Relaxed crystal structures

LiRuGa2 (Fm-3m), relaxed in PBE:
{"group": "Fm-3m", "cell": {"a": 6.062}, "sites": [["Li", "4a", 0, 0, 0], ["Ru", "4b", 0.5, 0.5, 0.5], ["Ga", "8c", 0.25, 0.25, 0.25]]}

LiIrB (Fddd), relaxed in PBE:
{"group": "Fddd", "origin": 2, "cell": {"a": 5.694, "b": 9.381, "c": 11.068}, "sites": [["Li", "16g", 0.125, 0.125, 0.013], ["Ir", "16g", 0.125, 0.125, 0.4958], ["B", "16f", 0.125, 0.4546, 0.125]]}

LiIrB (Fddd), relaxed in PBE:
{"group": "Fddd", "origin": 2, "cell": {"a": 6.723, "b": 8.737, "c": 10.258}, "sites": [["Li", "16e", 0.2937, 0.125, 0.125], ["Ir", "16g", 0.125, 0.125, 0.4879], ["B", "16f", 0.125, 0.4357, 0.125]]}

Li2Rh3B2 (Pbam), relaxed in PBE:
{"group": "Pbam", "cell": {"a": 5.803, "b": 9.5, "c": 2.838}, "sites": [["Li", "4h", 0.1608, 0.0741, 0.5], ["Rh", "2c", 0, 0.5, 0], ["Rh", "4g", 0.3333, 0.2793, 0], ["B", "4h", 0.0617, 0.3307, 0.5]]}

LiTa2B6 (P6/mmm), relaxed in PBE:
{"group": "P6/mmm", "cell": {"a": 5.289, "c": 3.31}, "sites": [["Li", "1a", 0, 0, 0], ["Ta", "2c", "1/3", "2/3", 0], ["B", "6k", 0.3301, 0, 0.5]]}

LiTa3B6 (Amm2), relaxed in PBE:
{"group": "Amm2", "cell": {"a": 3.057, "b": 3.266, "c": 21.865}, "sites": [["Li", "2a", 0, 0, 0.4295], ["Ta", "2a", 0, 0, 0.29], ["Ta", "2b", 0.5, 0, 0.5469], ["Ta", "2b", 0.5, 0, 0.6942], ["B", "2a", 0, 0, 0.0032], ["B", "2a", 0, 0, 0.0872], ["B", "2a", 0, 0, 0.8585], ["B", "2b", 0.5, 0, 0.9645], ["B", "2b", 0.5, 0, 0.8812], ["B", "2b", 0.5, 0, 0.1224]]}

LiTa3B6 (Amm2), relaxed in PBE:
{"group": "Amm2", "cell": {"a": 3.073, "b": 3.332, "c": 19.271}, "sites": [["Li", "2a", 0, 0, 0.4295], ["Ta", "2b", 0.5, 0, 0.2984], ["Ta", "2b", 0.5, 0, 0.565], ["Ta", "2a", 0, 0, 0.701], ["B", "2a", 0, 0, 0.0174], ["B", "2a", 0, 0, 0.1116], ["B", "2a", 0, 0, 0.8344], ["B", "2b", 0.5, 0, 0.9728], ["B", "2b", 0.5, 0, 0.884], ["B", "2b", 0.5, 0, 0.162]]}

LiTa3B6 (P-1), relaxed in PBE:
{"group": "P-1", "cell": {"a": 4.538, "b": 4.535, "c": 9.766, "alpha": 82.72, "beta": 82.83, "gamma": 85.23}, "sites": [["Li", "2i", 0.0903, 0.8437, 0.1323], ["Ta", "2i", 0.5869, 0.3434, 0.1379], ["Ta", "2i", 0.7734, 0.0233, 0.4034], ["Ta", "2i", 0.2738, 0.5253, 0.4043], ["B", "2i", 0.1139, 0.3654, 0.0449], ["B", "2i", 0.612, 0.8633, 0.0446], ["B", "2i", 0.0675, 0.3196, 0.227], ["B", "2i", 0.5679, 0.8189, 0.2263], ["B", "2i", 0.2895, 0.0402, 0.3272], ["B", "2i", 0.7956, 0.5472, 0.3269]]}

LiTa2WB6 (P-1), relaxed in PBE:
{"group": "P-1", "cell": {"a": 4.49, "b": 4.488, "c": 9.712, "alpha": 82.83, "beta": 83.14, "gamma": 86.21}, "sites": [["Li", "2i", 0.0909, 0.8429, 0.1323], ["Ta", "2i", 0.5887, 0.342, 0.1398], ["W", "2i", 0.776, 0.0215, 0.4049], ["Ta", "2i", 0.2735, 0.5238, 0.4068], ["B", "2i", 0.1136, 0.363, 0.0448], ["B", "2i", 0.614, 0.8643, 0.045], ["B", "2i", 0.0671, 0.3192, 0.2282], ["B", "2i", 0.5682, 0.8203, 0.2281], ["B", "2i", 0.2874, 0.0364, 0.3289], ["B", "2i", 0.7987, 0.5475, 0.3278]]}

WB (I41/amd), relaxed in PBE:
{"group": "I4_1/amd", "origin": 2, "cell": {"a": 3.143, "c": 16.983}, "sites": [["W", "8e", 0, 0.25, 0.1781], ["B", "8e", 0, 0.25, 0.0311]]}

LiTaW2B6 (P-1), relaxed in PBE:
{"group": "P-1", "cell": {"a": 4.452, "b": 4.452, "c": 9.656, "alpha": 82.97, "beta": 83.09, "gamma": 86.8}, "sites": [["Li", "2i", 0.0906, 0.8439, 0.1312], ["Ta", "2i", 0.588, 0.3412, 0.1402], ["W", "2i", 0.7771, 0.0227, 0.4073], ["W", "2i", 0.2719, 0.5246, 0.4082], ["B", "2i", 0.1136, 0.3634, 0.0455], ["B", "2i", 0.6145, 0.8646, 0.0454], ["B", "2i", 0.0669, 0.3194, 0.2301], ["B", "2i", 0.5661, 0.8183, 0.2303], ["B", "2i", 0.2857, 0.0367, 0.3295], ["B", "2i", 0.7994, 0.5498, 0.3298]]}

LiHf2Ir5B2 (P4/mbm), relaxed in PBE:
{"group": "P4/mbm", "cell": {"a": 9.301, "c": 3.113}, "sites": [["Li", "2a", 0, 0, 0], ["Hf", "4g", 0.6775, 0.1775, 0], ["Ir", "8j", 0.2144, 0.0692, 0.5], ["Ir", "2c", 0, 0.5, 0.5], ["B", "4g", 0.1259, 0.6259, 0]]}

Li2IrSi3 (P63/mmc), relaxed in PBE:
{"group": "P6_3/mmc", "cell": {"a": 5.012, "c": 7.914}, "sites": [["Li", "4f", "1/3", "2/3", 0.5591], ["Ir", "2a", 0, 0, 0], ["Si", "6h", 0.1713, 0.3426, 0.25]]}
